Relaxed structures: amorphous Fe64Ni24P12

A learned potential made each cell by melting and quenching, and DFT then relaxed it at 0 K.

A cell of the glass, with its volume free (Fe64Ni24P12), relaxed in r2SCAN:
100
Lattice="10.5313 0 0 0 10.5313 0 0 0 10.5313" pbc="T T T"
Fe 6.043 4.738 0.038
Fe 7.279 8.908 0.005
Fe 1.182 1.207 0.119
Ni 0.562 3.731 0.123
Ni 8.534 4.298 0.371
P 0.809 9.504 0.501
Fe 7.478 6.594 0.565
Fe 3.149 9.992 0.57
Fe 4.014 6.084 0.711
P 7.935 0.343 0.893
Ni 7.084 2.321 0.853
Fe 5.505 0.353 0.994
Fe 9.512 7.915 1.05
Ni 5.234 8.147 1.119
Fe 3.382 1.841 1.244
Fe 1.43 7.563 1.645
Ni 4.55 3.947 1.654
P 1.147 2.559 1.957
Ni 9.525 2.896 2.01
Fe 2.186 4.771 1.953
Fe 10.209 5.425 2.006
P 3.41 8.614 2.241
Fe 9.707 10.149 2.192
Fe 7.28 9.045 2.401
Fe 1.552 0.161 2.491
Fe 7.186 3.95 2.486
Ni 5.937 6.101 2.544
P 8.228 6.348 2.676
Fe 5.444 2.056 2.789
Fe 3.9 0.215 3.118
Fe 8.044 1.297 3.077
Fe 3.591 6.504 3.075
Fe 2.857 2.634 3.486
Fe 9.737 7.933 3.539
Ni 5.078 8.483 3.647
Fe 1.145 6.438 3.76
Ni 0.121 1.663 3.869
Fe 0.583 3.99 3.912
Fe 4.795 4.212 4.002
Fe 1.905 8.791 4.006
Fe 6.126 0.162 4.32
Ni 8.863 3.45 4.263
Ni 7.263 7.45 4.259
P 2.661 4.844 4.414
P 8.187 9.66 4.497
Fe 7.031 5.037 4.638
Ni 2.197 0.669 4.804
Fe 6.698 2.555 4.775
Fe 10.455 9.962 4.774
Fe 9.361 5.77 4.941
Ni 5.158 6.47 4.977
Ni 4.384 1.784 5.234
Fe 8.771 1.345 5.458
Fe 3.999 9.827 5.459
Fe 2.964 7.284 5.573
P 0.394 7.63 5.726
Fe 2.173 2.945 6.016
Fe 1.127 5.412 5.999
Ni 8.759 8.152 6.011
Fe 5.966 8.524 5.963
P 5.318 3.663 6.163
Fe 10.287 3.416 6.287
Fe 0.589 1.026 6.522
Fe 3.541 5.039 6.486
Fe 1.754 9.331 6.492
Ni 7.456 10.364 6.643
Fe 7.231 6.355 6.654
Fe 7.892 3.905 6.756
Ni 3.089 0.824 7.104
P 5 6.75 7.207
Fe 6.196 1.964 7.34
Fe 9.781 6.078 7.422
Fe 9.918 9.565 7.525
P 5.346 10.384 7.464
Fe 3.808 8.646 7.708
Ni 1.813 7.001 7.787
Fe 9.06 1.49 7.897
Ni 3.711 3.105 7.953
Fe 5.697 4.635 8.149
Fe 7.028 8.545 8.146
Fe 1.403 4.621 8.262
Fe 1.271 2.228 8.466
Fe 9.659 3.867 8.624
Fe 3.613 5.696 8.838
Fe 1.535 10.215 8.772
Ni 7.795 5.662 8.882
Fe 7.42 3.123 9.115
Fe 6.993 0.566 9.169
P 8.87 7.759 9.234
Fe 3.553 1.047 9.374
Ni 5.586 7.031 9.434
Ni 0.512 8.007 9.469
Fe 5.05 9.473 9.602
Fe 9.466 10.092 9.838
Ni 5.197 2.585 9.939
Fe 3.001 7.975 9.877
Fe 10.005 5.876 10.006
Fe 3.01 3.697 10.164
Fe 9.329 1.962 10.255
Ni 1.721 5.918 10.39

A cell of the glass, with its volume free (Fe64Ni24P12), relaxed in r2SCAN:
100
Lattice="10.533 0 0 0 10.533 0 0 0 10.533" pbc="T T T"
Fe 9.045 6.314 0.049
Fe 5.862 2.548 0.12
Fe 1.538 1.485 0.175
Fe 7.53 4.307 0.297
Fe 0.248 8.03 0.251
Ni 4.232 0.724 0.374
Fe 9.915 0.048 0.626
Ni 3.283 7.655 0.559
Fe 0.82 5.644 0.715
Ni 3.58 3.117 0.814
Fe 2.051 9.739 0.843
Fe 6.884 0.378 0.921
Fe 8.179 8.673 1.01
Fe 9.675 2.355 1.126
Fe 5.508 8.769 1.072
P 5.182 6.529 1.449
Fe 3.079 5.44 1.552
Fe 1.24 3.409 1.814
Ni 9.334 4.658 1.945
Ni 5.666 4.315 1.957
Fe 7.516 2.545 2.13
Ni 7.377 6.384 2.143
P 9.615 6.96 2.155
Fe 2.759 1.462 2.407
Fe 5.182 1.96 2.399
Ni 1.427 7.233 2.458
Fe 10.444 9.102 2.468
Fe 4.28 10.202 2.581
Fe 0.529 1.019 2.832
Fe 8.776 0.498 2.864
Fe 3.671 7.889 2.996
P 2.03 9.643 3.146
Fe 3.382 3.797 3.205
Fe 5.971 8.1 3.284
Fe 6.451 0 3.447
Fe 0.918 4.958 3.607
Fe 8.34 8.605 3.594
Fe 9.667 2.946 3.701
Ni 7.44 4.443 3.708
Fe 5.167 5.845 3.779
P 2.827 6.088 4.114
P 5.44 3.655 4.303
Ni 1.619 2.71 4.403
Fe 10.15 7.217 4.43
Fe 4.154 1.736 4.586
Fe 7.127 2.141 4.639
P 9.349 5.064 4.685
Fe 2.195 0.469 4.942
Ni 7.5 6.594 4.92
Fe 2.021 8.147 4.896
Fe 0.039 9.707 4.876
Ni 4.349 9.666 4.944
Fe 8.277 0.11 5.243
Fe 6.57 8.836 5.425
Fe 10.308 1.503 5.566
Fe 3.41 4.333 5.595
Fe 4.632 7.336 5.642
Fe 1.092 5.974 5.845
P 5.942 0.509 5.953
Ni 7.97 4.048 6.143
Fe 8.826 8.419 6.113
Fe 0.145 3.785 6.17
Fe 5.813 5.267 6.208
Fe 5.329 2.757 6.571
Fe 9.347 6.227 6.747
Ni 3.888 0.755 6.879
Fe 2.208 2.481 6.852
Fe 2.847 9.074 6.911
Fe 0.527 8.207 6.997
Ni 1.328 0.253 7.061
Fe 7.813 1.747 7.082
Fe 2.857 6.726 7.197
Fe 6.926 7.344 7.415
Fe 5.098 9.175 7.432
Fe 9.639 10.4 7.396
Fe 7.371 9.904 7.491
P 1.87 4.67 7.637
Ni 4.072 4.559 7.946
P 9.046 3.523 7.993
Fe 0.198 1.985 8.49
Fe 6.511 3.403 8.492
P 6 5.557 8.507
Ni 8.179 5.418 8.62
Fe 5.742 0.896 8.68
Ni 0.42 6.211 8.717
Fe 9.052 8.016 8.716
Fe 4.587 7.256 8.817
Ni 2.759 0.186 8.973
Fe 3.89 2.388 8.973
Fe 2.027 8.174 9.106
Ni 0.487 9.948 9.213
Ni 6.508 9.009 9.499
Fe 8.286 1.862 9.617
Ni 2.679 5.876 9.598
P 8.381 10.115 9.581
P 4.26 9.348 9.736
Fe 1.841 3.705 9.769
Ni 9.899 4.042 9.983
Ni 4.9 4.912 10.287
Ni 6.7 6.743 10.286

A cell of the glass, with its volume free (Fe64Ni24P12), relaxed in r2SCAN:
100
Lattice="10.5357 0 0 0 10.5357 0 0 0 10.5357" pbc="T T T"
P 6.945 0.705 0.033
Ni 0.854 2.402 0.122
Ni 1.922 6.631 0.089
Fe 2.527 0.742 0.507
Fe 4.037 8.021 0.498
Fe 4.847 1.778 0.692
Fe 0.227 10.46 0.694
Fe 10.083 6.619 0.813
Ni 6.682 9.146 0.8
Fe 7.383 2.928 0.99
Fe 5.956 6.553 0.995
Fe 1.033 4.505 1.063
P 7.966 5.612 1.114
Ni 5.143 4.18 1.3
Ni 9.164 8.769 1.398
Fe 1.447 8.554 1.535
P 9.72 2.924 1.585
Fe 3.289 5.535 1.727
Fe 8.758 0.778 1.971
Fe 4.209 10.07 1.977
Fe 2.86 2.528 2.051
Ni 6.383 0.687 2.259
P 5.478 8.226 2.37
Ni 1.225 6.47 2.559
Fe 9.591 4.989 2.676
Ni 0.484 1.744 2.809
P 5.859 2.779 2.87
Ni 6.935 4.812 2.873
Ni 2.121 10.527 2.857
Fe 7.427 7.127 3.051
Fe 3.307 8.042 3.165
Fe 10.388 9.879 3.157
Ni 1.597 4.161 3.346
Fe 8.244 2.861 3.447
Fe 4.96 6.188 3.419
Fe 9.716 7.519 3.533
Fe 7.952 9.59 3.527
Ni 4.414 1.253 3.685
Fe 3.987 3.912 3.745
P 2.683 6.03 4.229
Fe 5.671 9.26 4.349
Fe 6.74 1.319 4.543
Ni 2.32 2.085 4.486
Fe 10.341 3.286 4.639
Fe 1.325 8.209 4.569
Ni 9.265 1.043 4.715
Fe 0.377 5.716 4.722
Ni 8.499 5.351 4.86
Fe 3.28 9.923 4.895
Fe 6.312 3.828 5.035
Fe 1.015 0.272 5.09
Fe 7.934 7.786 5.338
Ni 6.233 6.238 5.413
Fe 9.752 9.326 5.497
Fe 3.814 7.666 5.665
Fe 4.129 5.164 5.774
Fe 4.304 2.639 5.97
Fe 1.983 3.894 5.986
Fe 7.496 10.188 5.989
Ni 5.097 0.293 6.158
Fe 8.377 2.985 6.24
Ni 0.386 2.029 6.511
Fe 10.074 7.205 6.497
Fe 1.829 6.298 6.594
Ni 2.714 0.915 6.662
Ni 5.996 8.406 6.681
Fe 10.231 4.679 6.766
P 6.512 1.824 6.865
Fe 1.753 8.877 6.971
Fe 5.987 4.221 7.407
Fe 8.895 0.87 7.53
P 4.961 6.481 7.465
Fe 7.337 6.388 7.569
Fe 4.092 9.306 7.721
P 10.202 9.497 7.704
Fe 8.223 8.542 7.813
Fe 3.534 4.446 7.985
P 8.323 4.393 8.18
Fe 4.602 1.867 8.323
Fe 1.969 2.622 8.353
Fe 6.53 10.359 8.364
Fe 10.071 2.969 8.49
Fe 2.958 7.214 8.537
Ni 9.565 6.221 8.676
P 2.881 0.486 8.752
Fe 0.61 0.565 8.909
Ni 7.204 2.48 8.888
Fe 1.186 5.037 9.011
Fe 5.813 7.942 9.185
Fe 0.015 8.26 9.62
P 5.212 3.58 9.667
Ni 6.923 4.905 9.824
Fe 4.469 5.822 9.806
Fe 2.273 9.139 9.813
Ni 8.638 9.875 9.812
Fe 4.71 10.263 9.978
Fe 8.01 7.395 10.13
Fe 9.14 1.628 10.207
Fe 9.373 4.327 10.331
Fe 3.008 3.766 10.384

A cell of the glass, with its volume free (Fe64Ni24P12), relaxed in r2SCAN:
100
Lattice="10.5272 0 0 0 10.5272 0 0 0 10.5272" pbc="T T T"
Fe 4.304 3.028 0.337
Ni 0.331 4.985 0.339
P 1.166 8.43 0.402
Fe 3.83 7.214 0.544
Ni 5.504 0.619 0.619
Fe 8.029 3.933 0.569
Fe 6.57 9.064 0.626
Ni 7.579 6.437 0.673
Ni 9.944 7.103 0.84
Ni 2.167 10.378 0.764
Ni 8.848 9.197 0.911
Fe 5.491 5.086 0.972
Fe 2.962 4.861 1.155
Fe 10.379 0.484 1.407
Ni 2.045 2.473 1.438
Fe 7.891 1.016 1.549
Fe 10.099 2.85 1.471
Fe 1.804 6.826 1.876
Fe 3.896 1.236 2.153
Fe 6.108 2.635 2.164
Ni 9.202 5.187 2.18
Fe 3.577 8.972 2.237
P 1.05 4.412 2.288
Ni 5.943 7.605 2.261
Fe 0.249 8.839 2.635
Fe 8.367 7.427 2.712
Ni 4.023 6.38 2.827
Fe 6.824 5.312 2.879
Fe 5.877 10.277 2.931
Fe 4.247 3.851 3.016
Fe 1.607 0.349 3.168
Fe 8.221 3.266 3.19
Fe 8.585 9.819 3.253
Fe 0.094 6.46 3.453
Fe 9.784 1.388 3.551
P 7.361 1.265 3.923
Fe 2.327 5.154 4.001
Fe 2.677 2.368 4.139
Fe 10.462 3.789 4.118
Fe 2.041 7.896 4.233
Fe 3.765 10.385 4.208
P 6.892 8.568 4.277
Fe 5.146 1.932 4.444
Fe 4.632 8.155 4.364
Fe 8.738 5.333 4.738
Ni 6.344 4.022 4.807
P 4.805 5.65 4.784
Fe 9.358 7.98 4.947
Fe 0.438 9.733 5.089
Fe 6.853 6.597 5.375
P 2.093 0.643 5.524
Ni 8.78 0.209 5.563
Fe 8.38 2.616 5.649
Ni 0.338 1.869 5.654
P 1.608 3.802 5.72
Fe 0.66 5.977 5.72
Ni 3.888 3.815 5.805
Fe 5.817 10.401 5.762
Ni 3.172 6.579 5.934
Fe 3.043 9.13 6.197
Fe 7.574 8.696 6.545
Fe 3.937 1.21 6.664
Fe 5.165 7.976 6.697
Fe 9.958 4.011 6.801
Fe 6.017 2.71 6.88
Fe 7.571 4.725 6.871
Ni 1.117 7.933 6.877
Fe 9.149 6.736 7.03
Ni 5.106 5.499 7.207
P 7.541 0.478 7.375
Fe 9.716 9.321 7.385
Fe 1.335 0.093 7.585
Fe 1.901 2.439 7.62
Fe 2.479 4.952 7.646
Fe 9.853 1.335 7.815
P 6.951 6.788 7.803
P 4.088 9.775 8.032
P 0.364 5.678 8.203
Fe 8.042 2.852 8.335
Fe 3.57 7.296 8.296
Ni 4.249 3.149 8.354
Fe 5.567 0.95 8.531
Fe 6.266 9.104 8.516
Ni 0.056 7.664 9.036
Fe 6.394 4.628 9.135
Ni 2.181 9.055 9.095
Fe 10.29 3.494 9.167
Fe 8.769 5.497 9.163
Fe 8.291 8.089 9.357
Fe 3.343 1.142 9.516
Ni 4.066 5.218 9.49
Ni 7.848 0.16 9.59
Ni 2.187 3.638 9.738
Fe 5.79 6.997 9.748
Fe 10.323 10.006 9.679
Fe 1.938 6.338 9.795
Fe 0.995 1.561 9.884
Fe 6.497 2.439 10.14
P 9.155 1.778 10.199
Ni 4.364 9.333 10.172
